Relaxed surfaces of HfTa2ZnC2 (P63/mmc)

Miller indices refer to the conventional cell with roughly a = 3.2 Å, c = 19.1 Å. A slab's termination, or an adsorbate's site, needn't be the most stable one. Unless it was free, the lattice is the bulk crystal's, which may come from another functional.

A (0001) slab (4 C, 2 Hf, 4 Ta and 2 Zn atoms), relaxed in r2SCAN with the first 5 atoms held:
12
Lattice="3.1896 0 0 -1.5948 2.7623 0 0 0 31.5318" pbc="T T F"
Ta 1.595 0.921 12.545
Zn 0 0 14.692
Ta 1.595 0.921 16.84
C 0 1.842 17.945
Hf 0 0 19.362
Ta 0 1.842 7.528
C 1.595 0.921 8.593
Hf 0 0 10.034
C 0 1.842 11.444
C 1.595 0.921 20.776
Ta 0 1.842 21.892
Zn 0 0 23.969

A (10-10) slab (16 C, 8 Hf, 16 Ta and 8 Zn atoms), relaxed in r2SCAN with the first 24 atoms held:
48
Lattice="3.1896 0 0 0 18.6792 0 0 0 28.8113" pbc="T T F"
C 1.595 1.417 12.104
C 1.595 7.922 12.104
Ta 1.595 11.862 12.104
Ta 1.595 16.157 12.104
Hf 0 0 13.025
Zn 0 4.67 13.025
Hf 0 9.34 13.025
Zn 0 14.009 13.025
Ta 1.595 2.522 13.945
Ta 1.595 6.817 13.945
C 1.595 10.757 13.945
C 1.595 17.262 13.945
C 0 1.417 14.866
C 0 7.922 14.866
Ta 0 11.862 14.866
Ta 0 16.157 14.866
Hf 1.595 0 15.787
Zn 1.595 4.67 15.787
Hf 1.595 9.34 15.787
Zn 1.595 14.009 15.787
Ta 0 2.522 16.708
Ta 0 6.817 16.708
C 0 10.757 16.708
C 0 17.262 16.708
Ta 1.595 2.498 8.722
Ta 1.595 6.842 8.722
Zn 0 4.67 8.777
C 0 1.213 9.234
C 0 8.126 9.234
Hf 1.595 9.379 10.308
Hf 1.595 18.64 10.308
Zn 1.595 4.67 10.778
C 0 10.861 11.14
C 0 17.158 11.14
Ta 0 2.494 11.157
Ta 0 6.846 11.157
C 1.595 1.521 17.672
C 1.595 7.818 17.672
Ta 1.595 11.834 17.654
Ta 1.595 16.185 17.654
Zn 0 14.009 18.034
Hf 0 0.04 18.503
Hf 0 9.3 18.503
C 1.595 10.553 19.577
C 1.595 17.466 19.577
Zn 1.595 14.009 20.034
Ta 0 11.837 20.09
Ta 0 16.181 20.09

A (20-21) slab (32 C, 16 Hf, 32 Ta and 16 Zn atoms), relaxed in r2SCAN with the first 54 atoms held:
96
Lattice="3.1896 0 0 1.5948 37.4603 0 0 0 29.7632" pbc="T T F"
C 1.595 1.074 11.851
Hf 1.595 27.739 11.976
C 3.19 16.943 12.102
C 1.595 7.561 12.331
Zn 1.595 32.396 12.321
Ta 3.19 20.872 12.392
Ta 1.595 11.49 12.622
Ta 3.19 25.155 12.709
Hf 1.595 37.053 12.665
Ta 1.595 15.773 12.938
Zn 3.19 4.25 13.009
C 3.19 29.084 12.999
C 1.595 19.702 13.229
Hf 3.19 8.907 13.354
C 3.19 35.572 13.479
Zn 3.19 13.564 13.698
C 1.595 26.19 13.708
Ta 1.595 2.04 13.769
Hf 3.19 18.221 14.043
Ta 1.595 30.119 13.999
Ta 1.595 6.323 14.086
Ta 1.595 34.402 14.316
C 1.595 10.252 14.377
Zn 3.19 22.878 14.387
C 3.19 0.87 14.606
Hf 3.19 27.535 14.731
C 1.595 16.74 14.856
C 3.19 7.358 15.086
Ta 1.595 20.669 15.147
Zn 3.19 32.192 15.076
Ta 3.19 11.287 15.376
Hf 3.19 36.849 15.42
Ta 1.595 24.952 15.463
Ta 3.19 15.57 15.693
Zn 1.595 4.046 15.764
C 1.595 28.881 15.754
C 3.19 19.499 15.984
Hf 1.595 8.703 16.109
C 1.595 35.368 16.234
Ta 3.19 1.837 16.524
Zn 1.595 13.36 16.453
C 3.19 25.986 16.463
Ta 3.19 6.12 16.841
Hf 1.595 18.017 16.797
Ta 3.19 29.915 16.754
C 3.19 10.049 17.131
Zn 1.595 22.674 17.142
Ta 3.19 34.198 17.07
C 1.595 0.667 17.361
Hf 1.595 27.331 17.486
C 3.19 16.536 17.611
C 1.595 7.154 17.841
Zn 1.595 31.989 17.83
Ta 3.19 20.465 17.902
Ta 1.595 2.418 8.555
Zn 3.19 4.573 8.781
Ta 1.595 6.738 8.878
C 3.19 1.099 8.967
C 3.19 7.982 9.485
Ta 1.595 21.042 9.941
Hf 3.19 37.232 9.942
Zn 3.19 23.178 10.136
Ta 1.595 25.319 10.251
C 3.19 19.737 10.362
Hf 1.595 9.149 10.648
C 1.595 35.704 10.667
Zn 1.595 4.419 10.775
C 3.19 26.564 10.843
Ta 3.19 2.22 10.986
Ta 3.19 6.56 11.307
Hf 1.595 18.414 11.348
C 3.19 10.565 11.586
Ta 3.19 34.658 11.57
Zn 1.595 23.043 12.132
Ta 1.595 11.072 18.148
Hf 1.595 36.651 18.118
Ta 3.19 24.77 18.207
Ta 1.595 15.398 18.48
C 3.19 28.606 18.491
Zn 3.19 13.205 18.697
Hf 3.19 8.497 18.808
C 1.595 19.398 18.789
C 3.19 35.331 19.096
C 1.595 25.694 19.247
Hf 3.19 17.861 19.509
Ta 1.595 29.708 19.5
Ta 1.595 34.053 19.58
C 1.595 9.664 19.982
Hf 3.19 27.111 20.2
Zn 3.19 31.925 20.296
C 1.595 16.537 20.49
Ta 3.19 10.903 20.584
Zn 1.595 13.066 20.694
Ta 3.19 15.22 20.91
C 1.595 28.307 21.361
Ta 3.19 29.573 21.837
